Tetragonal CuLu3Sb2Te2 from first principles

CuLu3Sb2Te2 was derived from CuIn3Sb2Te2 (P-4m2; itself a constructed crystal) by replacing In by Lu.

Method
r2SCAN: meta-GGA DFT (our DFT code), gave the structure
HSE06: hybrid DFT (our DFT code), relaxed for itself
PBEsol: plane-wave DFT (our DFT code), relaxed for itself

Computing times, on virtual CPUs of a shared AMD EPYC server
Method | k-points | One run
r2SCAN (our DFT code) | 9×9×3 | 2.1 min on 1 CPU
PBEsol (our DFT code) | 9×9×3 | 2.7 min on 1 CPU
r2SCAN+SOC (our DFT code) | 9×9×3 | 2.2 min on 16 CPUs
HSE06 (our DFT code) | 9×9×3 | 66 s on 16 CPUs
HISS (our DFT code) | 9×9×3 | 60 s on 16 CPUs
One run is the wall time to compute the 8-atom cell from scratch, at fixed geometry with those k-points, plus any analysis of its bands, orbitals and charges, which differs between methods.

Spin-orbit coupling is left out of the properties listed below, though the crystal holds Sb and Te.

Structure
The crystal is tetragonal (P-4m2). Its primitive cell in POSCAR format:
CuLu3Sb2Te2
1.0
4.6536 0 0
0 0 -4.6536
0 13.19 0
Cu Lu Sb Te
1 3 2 2
Direct
0 0 0
0 0 0.5
0.5 0.5 0.2303
0.5 0.5 0.7697
0 0.5 0.3648
0.5 0 0.6352
0 0.5 0.9011
0.5 0 0.0989

Cu has 4 Te at 2.67 Å.

Properties
Property | r2SCAN | HSE06 | PBEsol
Band gap (eV) | 1.10 | 1.78 | 0.82
Formation energy (eV/atom) | −0.742 | −0.791 | −0.485
Volume per atom (Å³) | 35.71 | 36.41 | 34.59
Harmonic-mean electron mass (m_e) | 1.060 | 0.954 | n/a
Harmonic-mean hole mass (m_e) | 0.95 | 0.90 | 0.74
Highest TO phonon at Γ (cm⁻¹) | 171 | n/a | 171

In r2SCAN the gap is indirect; the valence edge is mainly Te p and Cu d; the conduction edge is mainly Lu d. Local-orbital rev-vdW-DF2 in the program CP2K has no result, as its relaxation didn't settle in 14 steps.

Stability
At 0 K, r2SCAN finds no imaginary vibration at the zone centre, though PBEsol finds a vibration that is very soft or unstable.